Relaxed point defects in ZrSnO4 (P2/c)

Each is one defect in a periodic cell, named by the atoms that it adds and removes. Nearby atoms may have rearranged, and its site needn't be the most stable one. Unless it was free, the lattice is the bulk crystal's, which may come from another functional.

One interstitial Zr atom (O64Sn16Zr17, charge +3, atomic moments summing to 0.8 μB), loosely relaxed in r2SCAN:
97
Lattice="9.75 -5.7331 -0.1012 -9.75 -5.7331 0.1012 0.2043 -5.7331 -10.489" pbc="T T T"
O 3.768 -14.897 -10.172
O -0.921 -12.048 -10.089
O 3.93 -11.988 -10.118
O 3.779 -9.167 -10.083
O -0.893 -6.293 -10.125
O -1.105 -14.922 -10.03
O -5.789 -12.05 -10.034
O -1.153 -9.205 -10.029
Sn 0.184 -16.215 -9.186
Zr -2.247 -13.309 -9.156
Zr 2.614 -13.306 -9.211
Sn 0.185 -10.465 -9.188
Sn -4.698 -10.441 -9.177
Sn 5.068 -10.44 -9.188
Zr -2.263 -7.556 -9.201
Zr 2.63 -7.553 -9.164
O 1.471 -14.92 -8.341
O 6.156 -12.051 -8.333
O 1.291 -12.043 -8.277
O -3.409 -9.17 -8.282
O 1.519 -9.203 -8.342
O 6.352 -9.165 -8.292
O -3.564 -11.992 -8.249
O 1.262 -6.288 -8.241
O -5.861 -10.856 -7.497
O 3.94 -10.91 -7.533
O -0.914 -10.84 -7.502
O -1.212 -7.973 -7.456
O -1.217 -13.708 -7.385
O -6.065 -8.054 -7.397
O 3.713 -7.988 -7.419
O -0.933 -5.069 -7.442
Sn 5.035 -6.606 -6.737
Sn 0.165 -12.442 -6.623
Zr 2.572 -9.695 -6.642
Zr -2.296 -9.634 -6.576
Zr 7.445 -9.61 -6.6
Sn -4.714 -6.792 -6.585
Sn 0.076 -6.696 -6.594
Zr -7.24 -9.667 -6.508
O 1.343 -8.072 -5.791
O 1.377 -13.801 -5.72
O 6.092 -10.912 -5.685
O 6.267 -7.896 -5.653
O 1.285 -10.924 -5.632
O -3.71 -10.823 -5.598
O -3.411 -8.014 -5.632
O 1.309 -5.314 -5.496
O -0.989 -11.975 -4.991
O 3.674 -9.393 -4.852
O -5.884 -6.534 -4.888
O 3.896 -6.422 -4.901
O -1.001 -6.326 -4.855
O -6.174 -9.281 -4.773
O -1.195 -9.211 -4.83
O -1.216 -3.413 -4.748
Zr 2.171 -7.449 -4.088
Sn 0.119 -10.491 -3.981
Zr 4.955 -8.012 -3.991
Sn -4.796 -10.417 -3.891
Zr -7.3 -7.651 -3.866
Zr -2.29 -7.648 -3.913
Zr 7.746 -7.437 -3.892
Sn -4.796 -5.176 -3.888
Sn 0.043 -4.759 -3.896
O 6.23 -9.395 -3.126
O 1.38 -9.155 -3.125
O 6.018 -6.424 -3.078
O 1.147 -12.074 -3.033
O -3.418 -9.28 -3.008
O 1.362 -3.486 -3.046
O -3.704 -6.531 -2.889
O 1.141 -6.257 -2.899
O -1.152 -11.053 -2.387
O 3.649 -7.897 -2.323
O 3.873 -5.091 -2.283
O -1.217 -8.071 -2.162
O -5.936 -5.183 -2.195
O -1.123 -5.193 -2.245
O -6.175 -8.014 -2.148
O -1.183 -2.34 -2.09
Zr 2.472 -9.609 -1.375
Zr -2.351 -9.666 -1.274
Sn -0.004 -6.712 -1.258
Zr 2.465 -3.9 -1.301
Sn 0.086 -0.967 -1.284
Sn -4.874 -6.792 -1.193
Sn 4.878 -6.606 -1.241
Zr -2.411 -3.962 -1.24
O 6.2 -7.988 -0.559
O 1.382 -7.974 -0.494
O 1.094 -10.803 -0.444
O -3.523 -8.055 -0.382
O 1.079 -5.109 -0.385
O 6.024 -5.123 -0.382
O 1.379 -2.239 -0.424
O -3.779 -5.176 -0.347

One interstitial Sn atom (O64Sn17Zr16, charge +4), loosely relaxed in r2SCAN:
97
Lattice="9.75 -5.7331 -0.1012 -9.75 -5.7331 0.1012 0.2043 -5.7331 -10.489" pbc="T T T"
O 3.777 -14.898 -10.185
O -0.93 -12.045 -10.073
O 3.927 -11.986 -10.143
O 3.776 -9.168 -10.081
O -0.894 -6.3 -10.127
O -1.104 -14.923 -10.024
O -5.789 -12.048 -10.029
O -1.159 -9.203 -10.047
Sn 0.182 -16.22 -9.186
Zr 2.617 -13.307 -9.226
Sn 0.185 -10.454 -9.191
Sn -4.697 -10.445 -9.169
Sn 5.071 -10.443 -9.195
Zr -2.265 -7.558 -9.192
Zr 2.631 -7.552 -9.17
Zr -2.246 -13.316 -9.141
O 1.469 -14.917 -8.354
O 6.15 -12.054 -8.339
O 1.301 -12.036 -8.297
O -3.401 -9.175 -8.281
O 1.522 -9.2 -8.325
O 6.349 -9.17 -8.274
O -3.564 -11.998 -8.231
O 1.265 -6.29 -8.235
O -5.859 -10.86 -7.481
O 3.941 -10.902 -7.533
O -0.905 -10.831 -7.506
O -1.21 -7.974 -7.451
O -1.23 -13.7 -7.359
O -6.068 -8.054 -7.404
O 3.719 -7.989 -7.412
O -0.933 -5.072 -7.442
Zr 2.583 -9.683 -6.652
Sn 5.03 -6.614 -6.727
Sn 0.19 -12.433 -6.647
Zr -2.295 -9.64 -6.569
Zr 7.447 -9.636 -6.6
Sn -4.717 -6.794 -6.584
Sn 0.078 -6.695 -6.591
Zr -7.25 -9.66 -6.519
O 1.355 -8.063 -5.765
O 1.379 -13.794 -5.721
O 6.093 -10.924 -5.684
O 1.305 -10.902 -5.632
O -3.719 -10.843 -5.582
O -3.42 -8.026 -5.63
O 6.265 -7.897 -5.57
O 1.31 -5.314 -5.482
O -0.969 -11.939 -5.025
O -5.898 -6.519 -4.896
O 3.895 -6.506 -4.865
O -1.002 -6.314 -4.855
O -6.182 -9.296 -4.775
O 3.705 -9.345 -4.797
O -1.191 -9.197 -4.83
O -1.211 -3.385 -4.749
Zr 2.097 -7.431 -4.051
Sn 0.128 -10.471 -3.987
Sn 4.962 -8.026 -3.99
Sn -4.799 -10.412 -3.893
Zr -7.295 -7.652 -3.864
Zr -2.302 -7.636 -3.916
Zr 7.834 -7.397 -3.925
Sn -4.808 -5.168 -3.887
Sn 0.029 -4.741 -3.893
O 6.182 -9.369 -3.174
O 1.375 -9.139 -3.116
O 6.026 -6.509 -3.111
O 1.123 -12.085 -3.05
O -3.414 -9.296 -3.011
O 1.36 -3.486 -3.044
O -3.711 -6.523 -2.886
O 1.105 -6.244 -2.884
O -1.163 -11.063 -2.409
O 3.656 -7.903 -2.405
O -1.149 -5.178 -2.251
O 3.881 -5.115 -2.3
O -1.224 -8.064 -2.164
O -5.955 -5.204 -2.194
O -6.17 -8.028 -2.148
O -1.196 -2.334 -2.113
Zr 2.473 -9.634 -1.364
Zr -2.346 -9.658 -1.27
Sn 4.882 -6.616 -1.251
Zr 2.47 -3.907 -1.301
Sn 0.082 -0.97 -1.284
Sn -4.874 -6.799 -1.188
Sn -0.029 -6.708 -1.238
Zr -2.424 -3.951 -1.233
O 6.192 -7.991 -0.566
O 1.396 -7.966 -0.521
O 1.09 -10.809 -0.447
O -3.523 -8.06 -0.373
O -3.783 -5.171 -0.351
O 1.066 -5.102 -0.39
O 6.023 -5.129 -0.398
O 1.378 -2.242 -0.426

One interstitial Sn atom (O64Sn17Zr16, charge +2), loosely relaxed in r2SCAN:
97
Lattice="9.75 -5.7331 -0.1012 -9.75 -5.7331 0.1012 0.2043 -5.7331 -10.489" pbc="T T T"
O 3.756 -14.907 -10.175
O 3.924 -11.997 -10.162
O -0.938 -12.038 -10.099
O 3.781 -9.179 -10.074
O -0.874 -6.267 -10.113
O -1.11 -14.904 -10.047
O -5.746 -12.083 -9.977
O -1.12 -9.169 -9.987
Sn 0.182 -16.172 -9.184
Zr 2.624 -13.303 -9.22
Sn 0.183 -10.481 -9.186
Sn -4.705 -10.449 -9.17
Sn 5.071 -10.45 -9.199
Zr -2.259 -7.535 -9.214
Zr 2.622 -7.532 -9.154
Zr -2.26 -13.308 -9.147
O 6.11 -12.083 -8.39
O 1.478 -9.163 -8.381
O 1.473 -14.899 -8.326
O 1.306 -12.031 -8.262
O -3.415 -9.18 -8.292
O 6.362 -9.178 -8.293
O -3.56 -12.001 -8.211
O 1.246 -6.258 -8.247
O -5.859 -10.874 -7.468
O 3.939 -10.89 -7.525
O -0.912 -10.838 -7.499
O -0.947 -5.022 -7.454
O -1.206 -13.695 -7.407
O -6.058 -8.058 -7.399
O 3.707 -7.99 -7.449
O -1.286 -7.949 -7.441
Zr 2.507 -9.684 -6.684
Sn 5.027 -6.652 -6.701
Sn 0.165 -12.454 -6.607
Zr -2.321 -9.655 -6.583
Sn -4.707 -6.787 -6.596
Sn -0.005 -6.644 -6.631
Zr -7.227 -9.659 -6.5
Zr 7.429 -9.583 -6.549
O 1.16 -8.066 -5.873
O 6.198 -11.012 -5.788
O 1.41 -13.799 -5.711
O -3.72 -10.853 -5.606
O 1.264 -10.928 -5.642
O -3.445 -8.053 -5.633
O 6.239 -7.954 -5.603
O 1.334 -5.353 -5.484
O -0.995 -11.999 -4.99
O 3.25 -9.035 -4.944
O -5.88 -6.52 -4.896
O -6.157 -9.319 -4.764
O -1.241 -9.228 -4.826
O 3.944 -6.536 -4.843
O -1.002 -6.32 -4.831
O -1.131 -3.37 -4.763
Zr 2.072 -7.431 -4.242
Sn 0.104 -10.488 -3.998
Sn 4.959 -8.3 -3.992
Sn -4.796 -10.504 -3.893
Zr -2.328 -7.648 -3.932
Sn -4.8 -5.139 -3.889
Sn 0.054 -4.756 -3.881
Zr -7.267 -7.654 -3.847
Zr 7.847 -7.426 -3.733
O 1.148 -12.067 -3.056
O 1.294 -9.11 -3.115
O 5.967 -6.535 -3.141
O -3.438 -9.317 -3.019
O 6.667 -9.03 -3.043
O 1.4 -3.502 -3.05
O -3.713 -6.516 -2.882
O 1.143 -6.275 -2.894
O -1.177 -11.089 -2.393
O 3.669 -7.953 -2.385
O 3.878 -5.122 -2.28
O -1.251 -8.065 -2.171
O -1.107 -5.198 -2.237
O -6.142 -8.056 -2.148
O -6.048 -5.283 -2.094
O -1 -2.335 -1.999
Zr 2.484 -9.58 -1.427
Zr -2.369 -9.654 -1.284
Sn -0.009 -6.722 -1.268
Sn 4.881 -6.65 -1.283
Zr 2.487 -3.921 -1.293
Sn -4.886 -6.788 -1.183
Zr -2.348 -3.949 -1.198
Sn 0.167 -0.912 -1.246
O 1.368 -7.96 -0.473
O 6.201 -7.989 -0.535
O 1.108 -10.755 -0.427
O -3.534 -8.059 -0.38
O -3.783 -5.154 -0.36
O 1.073 -5.104 -0.384
O 6.02 -5.142 -0.414
O 1.452 -2.215 -0.441

One interstitial Sn atom (O64Sn17Zr16, charge +3, atomic moments summing to 0.9 μB), loosely relaxed in r2SCAN:
97
Lattice="9.75 -5.7331 -0.1012 -9.75 -5.7331 0.1012 0.2043 -5.7331 -10.489" pbc="T T T"
O 3.761 -14.902 -10.18
O -0.935 -12.037 -10.094
O 3.93 -11.997 -10.15
O 3.78 -9.172 -10.076
O -0.883 -6.278 -10.121
O -1.108 -14.909 -10.035
O -5.769 -12.063 -10.011
O -1.133 -9.18 -10.008
Sn 0.182 -16.191 -9.185
Zr -2.257 -13.306 -9.15
Zr 2.621 -13.304 -9.218
Sn 0.183 -10.472 -9.186
Sn -4.707 -10.446 -9.17
Sn 5.071 -10.447 -9.199
Zr -2.265 -7.539 -9.207
Zr 2.629 -7.538 -9.16
O 6.133 -12.063 -8.358
O 1.494 -9.178 -8.361
O 1.471 -14.907 -8.335
O 1.3 -12.034 -8.271
O -3.415 -9.173 -8.29
O 6.354 -9.171 -8.288
O -3.567 -11.998 -8.221
O 1.25 -6.274 -8.244
O -5.866 -10.875 -7.478
O 3.934 -10.901 -7.534
O -0.915 -10.839 -7.499
O -1.223 -13.697 -7.388
O -6.062 -8.06 -7.4
O -1.254 -7.962 -7.448
O 3.707 -7.993 -7.431
O -0.943 -5.045 -7.448
Zr 2.532 -9.693 -6.678
Sn 5.026 -6.637 -6.713
Sn 0.169 -12.449 -6.62
Zr -2.316 -9.646 -6.583
Zr 7.44 -9.6 -6.579
Sn -4.716 -6.791 -6.59
Sn 0.029 -6.669 -6.616
Zr -7.237 -9.663 -6.506
O 1.238 -8.075 -5.833
O 1.396 -13.801 -5.716
O 6.129 -10.952 -5.734
O 1.272 -10.921 -5.637
O -3.723 -10.846 -5.601
O -3.433 -8.032 -5.631
O 6.245 -7.934 -5.591
O 1.328 -5.347 -5.484
O -0.979 -12.002 -4.986
O 3.401 -9.146 -4.877
O -5.891 -6.508 -4.894
O -6.164 -9.306 -4.77
O -1.225 -9.227 -4.829
O 3.924 -6.521 -4.849
O -1.006 -6.322 -4.844
O -1.159 -3.386 -4.765
Zr 2.083 -7.45 -4.169
Sn 0.108 -10.491 -3.989
Sn 4.956 -8.17 -3.992
Sn -4.796 -10.464 -3.892
Zr -7.281 -7.655 -3.857
Zr -2.312 -7.651 -3.922
Sn -4.799 -5.144 -3.891
Sn 0.05 -4.758 -3.89
Zr 7.829 -7.447 -3.808
O 1.318 -9.122 -3.114
O 6.511 -9.14 -3.103
O 5.986 -6.519 -3.133
O 1.159 -12.061 -3.039
O -3.43 -9.304 -3.011
O 1.385 -3.497 -3.05
O -3.701 -6.504 -2.885
O 1.133 -6.273 -2.896
O -1.171 -11.083 -2.395
O 3.666 -7.935 -2.392
O 3.882 -5.113 -2.283
O -1.238 -8.067 -2.165
O -1.114 -5.189 -2.242
O -6.156 -8.031 -2.149
O -5.974 -5.22 -2.148
O -1.076 -2.343 -2.046
Zr 2.471 -9.599 -1.401
Zr -2.356 -9.66 -1.276
Sn -0.011 -6.717 -1.259
Sn 4.883 -6.636 -1.268
Zr 2.48 -3.912 -1.296
Sn 0.132 -0.937 -1.263
Sn -4.875 -6.789 -1.19
Zr -2.373 -3.959 -1.203
O 6.202 -7.991 -0.55
O 1.383 -7.963 -0.493
O 1.102 -10.778 -0.434
O -3.529 -8.059 -0.38
O 1.075 -5.106 -0.385
O 6.025 -5.14 -0.403
O 1.417 -2.228 -0.432
O -3.777 -5.165 -0.349

One interstitial Sn atom (O64Sn17Zr16, charge +1, atomic moments summing to 0.8 μB), loosely relaxed in r2SCAN:
97
Lattice="9.75 -5.7331 -0.1012 -9.75 -5.7331 0.1012 0.2043 -5.7331 -10.489" pbc="T T T"
O 3.757 -14.899 -10.18
O -0.944 -12.025 -10.1
O 3.925 -11.996 -10.133
O 3.782 -9.174 -10.077
O -0.876 -6.262 -10.115
O -1.098 -14.894 -10.046
O -5.756 -12.08 -9.992
O -1.118 -9.16 -9.987
Sn 0.183 -16.171 -9.185
Zr -2.259 -13.307 -9.152
Zr 2.62 -13.304 -9.214
Sn 0.18 -10.475 -9.187
Sn -4.706 -10.447 -9.175
Sn 5.07 -10.446 -9.194
Zr -2.261 -7.53 -9.215
Zr 2.621 -7.531 -9.149
O 6.117 -12.078 -8.379
O 1.471 -9.16 -8.384
O 1.463 -14.891 -8.323
O 1.306 -12.022 -8.267
O -3.416 -9.171 -8.293
O 6.355 -9.168 -8.287
O 1.242 -6.257 -8.252
O -3.552 -11.986 -8.249
O -5.875 -10.885 -7.488
O 3.941 -10.893 -7.517
O -0.916 -10.837 -7.495
O 3.695 -8.011 -7.461
O -0.945 -5.022 -7.455
O -1.213 -13.696 -7.412
O -6.052 -8.061 -7.4
O -1.283 -7.946 -7.442
Zr 2.508 -9.68 -6.688
Sn 5.043 -6.665 -6.714
Sn 0.16 -12.451 -6.611
Zr -2.326 -9.65 -6.585
Sn -4.705 -6.788 -6.59
Sn -0.004 -6.645 -6.629
Zr -7.222 -9.665 -6.499
Zr 7.432 -9.581 -6.546
O 1.161 -8.069 -5.875
O 6.197 -11.007 -5.788
O 1.398 -13.801 -5.72
O -3.708 -10.855 -5.622
O 1.264 -10.933 -5.643
O -3.446 -8.051 -5.625
O 6.282 -7.963 -5.58
O 1.339 -5.361 -5.49
O -0.994 -11.999 -4.984
O 3.24 -9.056 -4.938
O -5.88 -6.518 -4.894
O -6.179 -9.302 -4.776
O -1.236 -9.226 -4.831
O 3.941 -6.54 -4.837
O -1.004 -6.32 -4.834
O -1.125 -3.373 -4.764
Zr 2.077 -7.433 -4.241
Sn 0.105 -10.491 -3.999
Sn 4.958 -8.289 -3.994
Sn -4.795 -10.489 -3.891
Zr -7.273 -7.659 -3.864
Zr -2.321 -7.655 -3.917
Sn -4.798 -5.14 -3.888
Sn 0.056 -4.76 -3.88
Zr 7.837 -7.432 -3.739
O 1.155 -12.062 -3.052
O 1.288 -9.108 -3.112
O 5.972 -6.54 -3.13
O -3.414 -9.3 -3.003
O 6.67 -9.049 -3.038
O 1.399 -3.498 -3.048
O -3.714 -6.519 -2.884
O 1.148 -6.276 -2.897
O -1.178 -11.092 -2.39
O 3.649 -7.963 -2.386
O 3.869 -5.125 -2.254
O -6.143 -8.055 -2.156
O -1.24 -8.067 -2.162
O -1.108 -5.206 -2.237
O -6.048 -5.28 -2.098
O -0.998 -2.339 -2.003
Zr 2.481 -9.582 -1.429
Zr -2.366 -9.659 -1.283
Sn -0.002 -6.721 -1.266
Sn 4.874 -6.655 -1.273
Zr 2.486 -3.915 -1.295
Sn 0.164 -0.913 -1.25
Sn -4.888 -6.79 -1.189
Zr -2.347 -3.95 -1.195
O 1.375 -7.962 -0.468
O 6.204 -8.001 -0.525
O 1.103 -10.755 -0.428
O -3.538 -8.061 -0.379
O -3.791 -5.151 -0.377
O 1.076 -5.105 -0.388
O 6.031 -5.149 -0.396
O 1.443 -2.214 -0.439

O in place of one Zr atom (O65Sn16Zr15, charge +2, atomic moments summing to 1.6 μB), loosely relaxed in r2SCAN:
96
Lattice="9.75 -5.7331 -0.1012 -9.75 -5.7331 0.1012 0.2043 -5.7331 -10.489" pbc="T T T"
O -0.97 -6.366 -10.15
O -1.215 -15.005 -10.057
O -5.757 -12.077 -10.076
O -0.807 -12.089 -10.073
O -1.158 -9.185 -10.093
O 3.728 -9.226 -10.092
O -5.93 -9.222 -9.934
O 3.371 -12.02 -9.763
Sn 0.214 -10.404 -9.293
Sn 0.098 -16.293 -9.215
Zr -2.219 -13.304 -9.183
Zr 2.607 -7.53 -9.215
Sn -4.631 -10.54 -9.102
Sn 5.048 -10.374 -9.118
Zr -2.289 -7.591 -9.123
O 2.561 -12.723 -9.008
O 1.382 -14.961 -8.364
O 6.041 -12.078 -8.365
O 1.616 -11.932 -8.32
O -3.309 -9.265 -8.254
O 1.489 -9.182 -8.326
O 6.407 -9.164 -8.32
O -3.551 -12.084 -8.169
O 1.242 -6.342 -8.236
O -1.079 -13.745 -7.459
O -5.839 -10.928 -7.464
O -0.78 -10.898 -7.549
O 3.7 -7.996 -7.487
O -1.017 -5.195 -7.512
O 3.989 -10.795 -7.421
O -1.166 -8.026 -7.428
O -5.872 -8.124 -7.17
Zr -7.23 -9.687 -6.582
Zr 2.55 -9.587 -6.566
Zr 7.497 -9.62 -6.605
Sn 5.013 -6.726 -6.605
Sn 0.15 -12.444 -6.534
Zr -2.241 -9.685 -6.521
Sn 0.115 -6.726 -6.544
Sn -4.668 -6.65 -6.464
O 1.464 -13.731 -5.775
O 6.346 -7.988 -5.753
O -3.38 -8.012 -5.677
O 1.441 -7.985 -5.653
O 1.198 -5.127 -5.663
O -3.663 -10.863 -5.598
O 1.255 -10.9 -5.606
O 6.147 -10.847 -5.64
O -1.026 -12.008 -4.906
O 3.893 -6.37 -4.891
O -1.024 -6.312 -4.875
O -6.125 -9.223 -4.827
O -1.195 -9.201 -4.787
O 3.616 -9.209 -4.805
O -5.827 -6.34 -4.783
O -1.188 -3.421 -4.795
Sn 4.952 -10.479 -3.968
Zr 7.411 -7.539 -4.031
Sn 0.088 -4.755 -3.962
Sn -4.818 -10.485 -3.925
Sn 0.097 -10.49 -3.904
Zr -7.229 -7.562 -3.913
Zr -2.368 -7.564 -3.921
Zr 2.525 -7.567 -3.908
O 6.224 -9.141 -3.131
O 6.099 -6.258 -3.056
O 1.412 -3.475 -3.125
O 1.149 -12.096 -3.028
O -3.54 -9.194 -3.035
O 1.402 -9.217 -2.974
O 1.116 -6.344 -3.05
O -3.687 -6.302 -2.946
O 3.781 -5.202 -2.305
O -1.095 -5.111 -2.284
O -1.051 -10.857 -2.223
O -6.15 -7.992 -2.165
O -1.368 -8.005 -2.159
O -5.92 -5.135 -2.175
O -1.31 -2.254 -2.183
O 3.582 -8.001 -2.136
Sn 4.954 -6.74 -1.462
Sn -0.046 -6.665 -1.374
Zr 2.474 -3.858 -1.383
Zr -2.474 -9.664 -1.312
Sn -4.829 -6.721 -1.28
Zr -2.451 -3.895 -1.325
Sn 0.019 -0.999 -1.326
Zr 2.523 -9.712 -1.212
O 1.12 -8.192 -0.752
O 6.129 -8.022 -0.471
O 1.082 -5.109 -0.493
O 1.325 -2.286 -0.454
O -3.56 -8.031 -0.384
O 5.773 -5.186 -0.385
O 1.135 -10.969 -0.333
O -3.709 -5.186 -0.314

O in place of one Zr atom (O65Sn16Zr15, charge -2), loosely relaxed in r2SCAN:
96
Lattice="9.75 -5.7331 -0.1012 -9.75 -5.7331 0.1012 0.2043 -5.7331 -10.489" pbc="T T T"
O -1.172 -14.981 -10.068
O -0.883 -6.403 -10.119
O -5.733 -12.076 -10.036
O -0.83 -12.122 -10.007
O -5.833 -9.23 -10.019
O -1.164 -9.223 -10.048
O 3.803 -9.064 -10.047
Sn 5.026 -10.497 -9.277
Zr 2.591 -7.505 -9.251
Sn 0.135 -16.269 -9.208
Zr -2.259 -13.358 -9.175
Sn 0.188 -10.476 -9.226
Zr -2.283 -7.575 -9.173
Sn -4.649 -10.509 -9.137
O 2.667 -12.805 -8.478
O 6.003 -12.161 -8.383
O 6.384 -9.254 -8.377
O 1.47 -9.199 -8.362
O -3.328 -9.245 -8.264
O 1.256 -15.034 -8.184
O -3.592 -12.096 -8.205
O 1.234 -6.35 -8.211
O 1.614 -11.91 -7.911
O -0.836 -10.899 -7.49
O 4.04 -10.729 -7.48
O 3.632 -7.962 -7.489
O -1.071 -5.222 -7.512
O -1.192 -13.723 -7.397
O 3.395 -13.482 -7.422
O -5.819 -10.82 -7.446
O -1.182 -8.018 -7.434
Zr -7.323 -9.662 -6.592
Zr 2.518 -9.67 -6.629
Zr 7.443 -9.638 -6.62
Sn 4.975 -6.722 -6.646
Sn 0.135 -12.498 -6.481
Zr -2.252 -9.657 -6.547
Sn 0.102 -6.721 -6.546
Sn -4.757 -6.631 -6.495
O 6.309 -7.994 -5.765
O -3.455 -7.992 -5.711
O 1.41 -8.022 -5.713
O -3.64 -10.882 -5.645
O 1.194 -10.874 -5.591
O 6.107 -10.877 -5.633
O 1.194 -5.168 -5.616
O -8.379 -8.067 -5.504
O 3.877 -6.373 -4.955
O -1.039 -12.051 -4.851
O -6.084 -9.182 -4.878
O 3.636 -9.225 -4.904
O -1.018 -6.337 -4.857
O -1.232 -9.217 -4.797
O -5.903 -6.354 -4.801
O -1.218 -3.498 -4.787
Sn -4.802 -10.486 -4.004
Sn 4.878 -10.499 -3.953
Zr 2.5 -7.623 -3.961
Zr 7.371 -7.581 -4.018
Sn 0.113 -10.494 -3.902
Zr -2.391 -7.558 -3.936
Sn 0.106 -4.776 -3.897
Zr -7.213 -7.68 -3.81
O -3.491 -9.222 -3.094
O 1.449 -9.243 -3.105
O 6.245 -9.219 -3.145
O 6.068 -6.315 -3.089
O 1.146 -12.147 -3.046
O 1.147 -6.37 -3.021
O -3.739 -6.344 -2.976
O 1.461 -3.563 -3.018
O 3.837 -5.118 -2.481
O 3.629 -7.978 -2.263
O -1.004 -10.854 -2.209
O -1.339 -7.96 -2.207
O -5.959 -5.134 -2.159
O -1.077 -5.147 -2.227
O -1.278 -2.259 -2.193
O -6.117 -8.053 -2.096
Sn 4.892 -6.655 -1.403
Zr -2.419 -9.623 -1.347
Sn -4.87 -6.686 -1.268
Sn 0.025 -6.729 -1.3
Zr -2.43 -3.886 -1.312
Sn 0.078 -1.009 -1.322
Zr 2.612 -4.063 -1.22
Zr 2.468 -9.453 -1.122
O 1.197 -8.093 -0.566
O 6.209 -7.965 -0.534
O 1.358 -2.326 -0.466
O -3.536 -7.987 -0.428
O 1.031 -5.1 -0.42
O 6.087 -5.143 -0.436
O -3.684 -5.181 -0.339
O -8.573 -5.241 -0.222
O 3.635 -5.85 -0.052

O in place of one Zr atom (O65Sn16Zr15, charge -4), loosely relaxed in r2SCAN:
96
Lattice="9.75 -5.7331 -0.1012 -9.75 -5.7331 0.1012 0.2043 -5.7331 -10.489" pbc="T T T"
O 3.837 -11.617 -10.488
O -0.862 -6.396 -10.093
O -1.29 -15.056 -9.976
O -0.807 -12.164 -10.014
O -5.667 -12.099 -10.018
O -5.82 -9.298 -10.038
O -1.15 -9.244 -10.023
O 3.797 -9.075 -10.011
Sn 0.187 -16.223 -9.21
Sn 5.029 -10.506 -9.249
Zr 2.589 -7.439 -9.242
Zr -2.252 -13.35 -9.133
Sn -4.627 -10.514 -9.091
Sn 0.208 -10.506 -9.145
Zr -2.249 -7.582 -9.136
O 6.091 -12.102 -8.363
O 1.415 -9.051 -8.38
O 6.35 -9.227 -8.331
O 1.278 -14.959 -8.203
O -3.599 -12.116 -8.182
O -3.324 -9.225 -8.241
O 1.234 -6.31 -8.209
O 1.406 -11.62 -7.925
O -5.853 -10.918 -7.465
O -1.033 -10.858 -7.472
O 4.014 -10.787 -7.486
O 3.618 -7.995 -7.485
O -1.029 -5.167 -7.492
O -1.19 -13.695 -7.37
O -1.176 -7.963 -7.383
O -5.942 -8.045 -7.245
Zr 2.432 -9.743 -6.737
Zr -7.17 -9.443 -6.676
Zr 7.452 -9.643 -6.612
Sn 4.955 -6.752 -6.635
Sn 0.165 -12.397 -6.536
Zr -2.277 -9.601 -6.481
Sn -4.769 -6.686 -6.504
Sn 0.154 -6.655 -6.533
O 1.401 -8.026 -5.715
O 6.309 -7.989 -5.739
O 1.414 -13.701 -5.628
O -3.676 -10.864 -5.633
O 6.096 -10.874 -5.644
O -3.4 -7.952 -5.633
O 1.247 -5.121 -5.611
O 1.183 -10.821 -5.505
O 3.595 -9.266 -4.934
O 3.913 -6.415 -4.91
O -1.022 -12.052 -4.83
O -5.882 -6.372 -4.755
O -1 -6.317 -4.846
O -1.217 -3.495 -4.769
O -6.135 -9.241 -4.734
O -1.228 -9.21 -4.724
Sn -4.796 -10.505 -3.956
Sn 4.872 -10.49 -3.969
Zr 2.515 -7.66 -4.005
Zr 7.396 -7.584 -4.018
Zr -2.364 -7.518 -3.901
Sn 0.153 -4.766 -3.916
Sn 0.107 -10.493 -3.846
Zr -7.202 -7.685 -3.801
O -3.486 -9.21 -3.061
O 6.255 -9.225 -3.134
O 6.094 -6.311 -3.063
O 1.151 -12.14 -3.005
O 1.447 -9.224 -3.047
O 1.152 -6.403 -3.012
O 1.444 -3.543 -2.976
O -3.729 -6.318 -2.95
O 3.84 -5.135 -2.43
O 3.69 -8.016 -2.307
O -1.071 -5.135 -2.251
O -1.323 -7.931 -2.164
O -1.273 -2.244 -2.168
O -0.973 -10.832 -2.131
O -6.107 -8.036 -2.064
O -5.949 -5.113 -2.137
Sn 4.885 -6.669 -1.379
Zr -2.433 -9.608 -1.314
Sn -4.85 -6.673 -1.252
Sn 0.048 -6.69 -1.286
Zr -2.407 -3.881 -1.296
Sn 0.101 -1.026 -1.282
Zr 2.608 -4.048 -1.178
Zr 2.501 -9.459 -1.139
O 6.223 -7.958 -0.511
O 1.391 -2.334 -0.456
O 0.663 -8.64 -0.448
O -3.521 -7.973 -0.411
O 1.767 -7.574 -0.436
O 6.056 -5.129 -0.448
O 0.981 -5.019 -0.436
O -3.655 -5.168 -0.312
O -8.46 -5.365 -0.15
